Relaxed structures from a DFT study of these cases:
- Rh (Fm-3m)
- pseudomorphic Rh on Os(0001)

They can include metastable forms and reference structures, such as a clean host or a free molecule. Learned potentials proposed many of the starting structures, and made any amorphous part.

Whole layers (Os8Rh, net moment 0.5 μB), relaxed in r2SCAN+rVV10 with the first 2 atoms held:
9
Lattice="2.7307 0 0 1.3654 2.3649 0 0 0 37.1" pbc="T T F"
Os 0 0 2
Os 2.731 1.577 4.155
Os 0 0 6.3
Os 2.731 1.577 8.469
Os 0 0 10.613
Os 2.731 1.577 12.769
Os 0 0 14.934
Os 2.731 1.577 17.049
Rh 0 0 19.172

Whole layers (Os8Rh), relaxed in r2SCAN+rVV10 with the first 2 atoms held:
9
Lattice="2.7307 0 0 1.3654 2.3649 0 0 0 37.1" pbc="T T F"
Os 0 0 2
Os 2.731 1.577 4.155
Os 0 0 6.297
Os 2.731 1.576 8.469
Os 0 0 10.613
Os 2.731 1.576 12.767
Os 1.365 2.365 14.923
Os 2.731 1.576 17.06
Rh 1.365 0.788 19.213

Whole layers (Os8Rh), relaxed in PBEsol with the first 2 atoms held:
9
Lattice="2.7284 0 0 1.3642 2.3629 0 0 0 37.0688" pbc="T T F"
Os 0 0 1.998
Os 2.728 1.575 4.151
Os 0 0 6.296
Os 2.728 1.575 8.466
Os 0 0 10.61
Os 2.728 1.575 12.765
Os 0 0 14.931
Os 2.728 1.575 17.049
Rh 0 0 19.16

Whole layers (Os8Rh), relaxed in rev-vdW-DF2 with the first 2 atoms held:
9
Lattice="2.7462 0 0 1.3731 2.3783 0 0 0 37.3107" pbc="T T F"
Os 0 0 2.011
Os 2.746 1.585 4.178
Os 0 0 6.336
Os 2.746 1.585 8.519
Os 0 0 10.676
Os 2.747 1.585 12.846
Os 0.001 0 15.024
Os 2.747 1.585 17.155
Rh 1.374 2.378 19.287

Whole layers (Os8Rh), relaxed in RPBE with the first 2 atoms held:
9
Lattice="2.7636 0 0 1.3818 2.3934 0 0 0 37.5471" pbc="T T F"
Os 0 0 2.024
Os 2.764 1.596 4.205
Os 0 0 6.375
Os 2.763 1.596 8.572
Os 2.763 0 10.74
Os 2.763 1.596 12.923
Os 2.763 0 15.115
Os 2.763 1.596 17.255
Rh 2.763 0 19.409

Whole layers (Os8Rh2), relaxed in r2SCAN+rVV10 with the first 2 atoms held:
10
Lattice="2.7307 0 0 1.3654 2.3649 0 0 0 37.1" pbc="T T F"
Os 0 0 2
Os 2.731 1.577 4.155
Os 0 0 6.295
Os 2.731 1.577 8.467
Os 0 0 10.616
Os 2.73 1.577 12.762
Os 2.73 0 14.929
Os 2.73 1.577 17.053
Rh 2.73 0 19.191
Rh 1.365 0.788 21.356

Whole layers (Os8Rh2, net moment 0.8 μB), relaxed in r2SCAN+rVV10 with the first 2 atoms held:
10
Lattice="2.7307 0 0 1.3654 2.3649 0 0 0 37.1" pbc="T T F"
Os 0 0 2
Os 2.731 1.577 4.155
Os 0.001 0 6.297
Os 2.733 1.577 8.472
Os 0.004 0 10.617
Os 2.735 1.577 12.765
Os 0.005 0 14.936
Os 2.736 1.577 17.057
Rh 0.004 0 19.19
Rh 2.735 1.577 21.345

Whole layers (Os8Rh2), relaxed in PBEsol with the first 2 atoms held:
10
Lattice="2.7284 0 0 1.3642 2.3629 0 0 0 37.0688" pbc="T T F"
Os 0 0 1.998
Os 2.728 1.575 4.151
Os 0.001 0 6.29
Os 2.731 1.575 8.46
Os 0.004 0 10.609
Os 2.733 1.575 12.753
Os 0.005 0 14.919
Os 2.734 1.575 17.043
Rh 1.371 2.362 19.177
Rh 1.371 0.787 21.332

Whole layers (Os8Rh2), relaxed in rev-vdW-DF2 with the first 2 atoms held:
10
Lattice="2.7462 0 0 1.3731 2.3783 0 0 0 37.3107" pbc="T T F"
Os 0 0 2.011
Os 2.746 1.585 4.178
Os 0 0 6.332
Os 2.746 1.586 8.517
Os 0 0 10.68
Os 2.746 1.586 12.839
Os 2.746 0 15.019
Os 2.746 1.586 17.156
Rh 0 0 19.308
Rh 1.373 0.793 21.486

Whole layers (Os8Rh2), relaxed in RPBE with the first 2 atoms held:
10
Lattice="2.7636 0 0 1.3818 2.3934 0 0 0 37.5471" pbc="T T F"
Os 0 0 2.024
Os 2.764 1.596 4.205
Os 0.003 0.001 6.37
Os 2.769 1.597 8.568
Os 0.007 0.001 10.742
Os 2.773 1.597 12.914
Os 0.01 0.002 15.108
Os 2.775 1.598 17.256
Rh 0.011 0.002 19.425
Rh 1.393 0.8 21.636

Whole layers (Os8Rh3, net moment 0.9 μB), relaxed in r2SCAN+rVV10 with the first 2 atoms held:
11
Lattice="2.7307 0 0 1.3654 2.3649 0 0 0 37.1" pbc="T T F"
Os 0 0 2
Os 2.731 1.577 4.155
Os 2.731 0 6.298
Os 2.73 1.577 8.467
Os 2.73 0 10.616
Os 2.73 1.577 12.771
Os 2.73 0.001 14.931
Os 2.73 1.577 17.052
Rh 2.73 0 19.207
Rh 1.365 0.789 21.415
Rh 2.73 1.577 23.53

Whole layers (Os8Rh3, net moment 1.9 μB), relaxed in r2SCAN+rVV10 with the first 2 atoms held:
11
Lattice="2.7307 0 0 1.3654 2.3649 0 0 0 37.1" pbc="T T F"
Os 0 0 2
Os 2.731 1.577 4.155
Os 0.001 0 6.297
Os 2.732 1.577 8.467
Os 0.002 0.001 10.616
Os 2.733 1.577 12.768
Os 0.003 0.001 14.93
Os 2.734 1.578 17.052
Rh 0.003 0.001 19.202
Rh 1.368 0.789 21.417
Rh 0.002 0.001 23.547

Whole layers (Os8Rh3), relaxed in PBEsol with the first 2 atoms held:
11
Lattice="2.7284 0 0 1.3642 2.3629 0 0 0 37.0688" pbc="T T F"
Os 0 0 1.998
Os 2.728 1.575 4.151
Os 0 0 6.294
Os 2.729 1.575 8.463
Os 1.365 2.363 10.612
Os 2.729 1.575 12.767
Os 1.365 2.363 14.926
Os 2.729 1.575 17.048
Rh 0 0 19.202
Rh 1.364 0.788 21.398
Rh 2.728 1.576 23.497

Whole layers (Os8Rh3), relaxed in rev-vdW-DF2 with the first 2 atoms held:
11
Lattice="2.7462 0 0 1.3731 2.3783 0 0 0 37.3107" pbc="T T F"
Os 0 0 2.011
Os 2.746 1.585 4.178
Os 2.746 0 6.334
Os 2.745 1.586 8.516
Os 2.745 0.001 10.678
Os 2.745 1.586 12.846
Os 2.745 0.001 15.018
Os 2.745 1.586 17.153
Rh 0 0 19.324
Rh 1.374 0.793 21.539
Rh 2.747 1.585 23.66

Whole layers (Os8Rh3), relaxed in RPBE with the first 2 atoms held:
11
Lattice="2.7636 0 0 1.3818 2.3934 0 0 0 37.5471" pbc="T T F"
Os 0 0 2.024
Os 2.764 1.596 4.205
Os 2.763 0.001 6.374
Os 2.762 1.596 8.57
Os 2.761 0.001 10.744
Os 2.761 1.597 12.926
Os 2.761 0.002 15.112
Os 2.761 1.597 17.257
Rh 2.761 0.001 19.449
Rh 1.38 0.799 21.697
Rh 2.762 1.597 23.848

Whole layers (Os8Rh), relaxed in r2SCAN+rVV10 with the first 2 atoms held:
9
Lattice="2.7307 0 0 1.3654 2.3649 0 0 0 37.1" pbc="T T F"
Os 0 0 2
Os 2.731 1.577 4.155
Os 2.728 0.001 6.295
Os 2.726 1.579 8.463
Os 2.724 0.004 10.62
Os 2.723 1.581 12.771
Os 2.721 0.005 14.897
Rh 2.72 1.583 17.087
Os 2.719 0.007 19.194

Whole layers (Os8Rh), relaxed in r2SCAN+rVV10 with the first 2 atoms held:
9
Lattice="2.7307 0 0 1.3654 2.3649 0 0 0 37.1" pbc="T T F"
Os 0 0 2
Os 2.731 1.577 4.155
Os 0 0 6.292
Os 2.731 1.576 8.462
Os 0 0 10.623
Os 2.731 1.576 12.765
Os 1.365 2.365 14.89
Rh 2.731 1.577 17.103
Os 1.365 0.789 19.229

Whole layers (Os8Rh), relaxed in PBEsol with the first 2 atoms held:
9
Lattice="2.7284 0 0 1.3642 2.3629 0 0 0 37.0688" pbc="T T F"
Os 0 0 1.998
Os 2.728 1.575 4.151
Os 2.728 0 6.292
Os 2.728 1.576 8.46
Os 2.727 0.001 10.617
Os 2.727 1.576 12.768
Os 2.727 0.001 14.897
Rh 2.728 1.575 17.08
Os 2.727 0.001 19.183

Whole layers (Os8Rh), relaxed in rev-vdW-DF2 with the first 2 atoms held:
9
Lattice="2.7462 0 0 1.3731 2.3783 0 0 0 37.3107" pbc="T T F"
Os 0 0 2.011
Os 2.746 1.585 4.178
Os 2.746 0 6.332
Os 2.746 1.586 8.513
Os 2.745 0 10.684
Os 2.745 1.586 12.847
Os 2.746 0 14.989
Rh 2.747 1.585 17.19
Os 0 0 19.311

Whole layers (Os8Rh), relaxed in RPBE with the first 2 atoms held:
9
Lattice="2.7636 0 0 1.3818 2.3934 0 0 0 37.5471" pbc="T T F"
Os 0 0 2.024
Os 2.764 1.596 4.205
Os 2.763 0 6.37
Os 2.763 1.596 8.565
Os 2.762 0.001 10.749
Os 2.762 1.596 12.925
Os 2.762 0.001 15.077
Rh 2.763 1.596 17.303
Os 2.762 0.001 19.441
